Relaxed crystal structures

ZnWO4 (P2/c), relaxed in B3LYP:
{"group": "P2/c", "cell": {"a": 4.732, "b": 5.838, "c": 4.949, "beta": 90.99}, "sites": [["Zn", "2e", 0, 0.187, 0.25], ["W", "2f", 0.5, 0.6818, 0.25], ["O", "4g", 0.2463, 0.1297, 0.5963], ["O", "4g", 0.2863, 0.3942, 0.0611]]}

Rh2WO6 (P42/mnm), relaxed in B3LYP:
{"group": "P4_2/mnm", "cell": {"a": 4.652, "c": 9.17}, "sites": [["W", "2a", 0, 0, 0], ["Rh", "4e", 0, 0, 0.3329], ["O", "4f", 0.299, 0.299, 0], ["O", "8j", 0.3063, 0.3063, 0.3446]]}

Ir2WO6 (P42/mnm), relaxed in B3LYP:
{"group": "P4_2/mnm", "cell": {"a": 4.671, "c": 9.262}, "sites": [["W", "2a", 0, 0, 0], ["Ir", "4e", 0, 0, 0.3314], ["O", "4f", 0.3007, 0.3007, 0], ["O", "8j", 0.3056, 0.3056, 0.3455]]}

Ir2WO6 (P42/mnm), relaxed in HSEsol:
{"group": "P4_2/mnm", "cell": {"a": 4.604, "c": 9.032}, "sites": [["W", "2a", 0, 0, 0], ["Ir", "4e", 0, 0, 0.3303], ["O", "4f", 0.3013, 0.3013, 0], ["O", "8j", 0.3028, 0.3028, 0.3447]]}

PtWO4 (Cmmm), relaxed in B3LYP:
{"group": "Cmmm", "cell": {"a": 6.536, "b": 15.219, "c": 3.005}, "sites": [["W", "2a", 0, 0, 0], ["Pt", "2c", 0.5, 0, 0.5], ["O", "4g", 0.2955, 0, 0], ["O", "4j", 0, 0.0805, 0.5]]}

PtWO4 (P21/m), no spin, relaxed in B3LYP:
{"group": "P2_1/m", "cell": {"a": 6.475, "b": 6.102, "c": 8.482, "beta": 110.33}, "sites": [["W", "2e", 0.0167, 0.25, 0.0368], ["Pt", "2b", 0.5, 0, 0], ["O", "2e", 0.3021, 0.25, 0.0117], ["O", "2e", 0.7085, 0.25, 0.0117], ["O", "4f", 0.0712, 0.0009, 0.1564]]}

ZnIr2W2O10 (P42/mnm), relaxed in B3LYP:
{"group": "P4_2/mnm", "cell": {"a": 4.788, "c": 14.7}, "sites": [["Zn", "2a", 0, 0, 0], ["Ir", "4e", 0, 0, 0.2031], ["W", "4e", 0, 0, 0.3937], ["O", "4f", 0.321, 0.321, 0], ["O", "8j", 0.2926, 0.2926, 0.1944], ["O", "8j", 0.2862, 0.2862, 0.3949]]}

Ir2WO6 (P2/c), relaxed in B3LYP:
{"group": "P2/c", "cell": {"a": 4.684, "b": 9.205, "c": 9.356, "beta": 90.01}, "sites": [["Ir", "2e", 0, 0.326, 0.25], ["Ir", "2e", 0, 0.6652, 0.25], ["Ir", "4g", 0.4935, 0.1683, 0.506], ["W", "2b", 0.5, 0.5, 0], ["W", "2e", 0, 0.0102, 0.25], ["O", "4g", 0.1844, 0.1561, 0.6588], ["O", "4g", 0.1996, 0.4944, 0.1499], ["O", "4g", 0.2049, 0.1542, 0.1452], ["O", "4g", 0.3005, 0.3435, 0.4059], ["O", "4g", 0.3003, 0.003, 0.3995], ["O", "4g", 0.31, 0.347, 0.8986]]}

Ir2WO6 (Pna21), relaxed in B3LYP:
{"group": "Pna2_1", "cell": {"a": 9.374, "b": 9.131, "c": 4.701}, "sites": [["W", "4a", 0.1246, 0.261, 0], ["Ir", "4a", 0.1317, 0.5751, 0.0051], ["Ir", "4a", 0.1188, 0.9141, -0.009], ["O", "4a", 0.2734, 0.2467, 0.2987], ["O", "4a", 0.9756, 0.26, 0.6993], ["O", "4a", 0.2877, 0.592, 0.3077], ["O", "4a", 0.9771, 0.5928, 0.7091], ["O", "4a", 0.2652, 0.9019, 0.297], ["O", "4a", 0.9706, 0.9049, 0.6756]]}

GeWO4 (Pnna), relaxed in B3LYP:
{"group": "Pnna", "cell": {"a": 5.679, "b": 11.473, "c": 5.073}, "sites": [["Ge", "4c", 0.25, 0, 0.1624], ["W", "4d", 0.6692, 0.25, 0.25], ["O", "8e", 0.3721, 0.2047, 0.503], ["O", "8e", 0.1032, 0.1006, 0.8965]]}

In4W8O27 (Cmm2), relaxed in B3LYP:
{"group": "Cmm2", "cell": {"a": 7.435, "b": 12.866, "c": 12.025}, "sites": [["In", "2a", 0, 0, 0.13], ["In", "2a", 0, 0, 0.4578], ["In", "2a", 0, 0, 0.8079], ["In", "2b", 0, 0.5, 0.0537], ["W", "2b", 0, 0.5, 0.3868], ["W", "2b", 0, 0.5, 0.7154], ["W", "4c", 0.25, 0.25, 0.019], ["W", "4c", 0.25, 0.25, 0.364], ["W", "4c", 0.25, 0.25, 0.6943], ["O", "2b", 0, 0.5, 0.2394], ["O", "2b", 0, 0.5, 0.5499], ["O", "2b", 0, 0.5, 0.8626], ["O", "4c", 0.25, 0.25, 0.2207], ["O", "4c", 0.25, 0.25, 0.5491], ["O", "4c", 0.25, 0.25, 0.8713], ["O", "4e", 0, 0.2223, 0.0406], ["O", "4e", 0, 0.2128, 0.3844], ["O", "4e", 0, 0.2127, 0.7116], ["O", "8f", 0.2889, 0.1107, 0.051], ["O", "8f", 0.3153, 0.1083, 0.3909], ["O", "8f", 0.3158, 0.1073, 0.7094]]}

Tl2WO6 (P321), relaxed in B3LYP:
{"group": "P321", "cell": {"a": 9.196, "c": 5.033}, "sites": [["W", "1a", 0, 0, 0], ["W", "2d", "1/3", "2/3", 0.5015], ["Tl", "3e", 0.3817, 0, 0], ["Tl", "3f", 0.7172, 0, 0.5], ["O", "6g", 0.121, 0.9227, 0.7861], ["O", "6g", 0.4031, 0.5391, 0.721], ["O", "6g", 0.2445, 0.7766, 0.2862]]}

Ir2WO6 (Pbcn), relaxed in B3LYP:
{"group": "Pbcn", "cell": {"a": 4.517, "b": 17.126, "c": 5.149}, "sites": [["Ir", "4c", 0, 0.0472, 0.25], ["W", "4c", 0, 0.3794, 0.25], ["Ir", "4c", 0, 0.7127, 0.25], ["O", "8d", 0.2715, 0.1245, 0.4336], ["O", "8d", 0.2589, 0.4575, 0.4087], ["O", "8d", 0.2637, 0.7969, 0.4083]]}

Ir2WO6 (P321), relaxed in B3LYP:
{"group": "P321", "cell": {"a": 8.57, "c": 4.68}, "sites": [["W", "1a", 0, 0, 0], ["W", "2d", "1/3", "2/3", 0.5102], ["Ir", "3e", 0.3378, 0, 0], ["Ir", "3f", 0.6708, 0, 0.5], ["O", "6g", 0.1026, 0.8893, 0.7608], ["O", "6g", 0.4369, 0.5578, 0.7542], ["O", "6g", 0.2389, 0.7864, 0.2743]]}
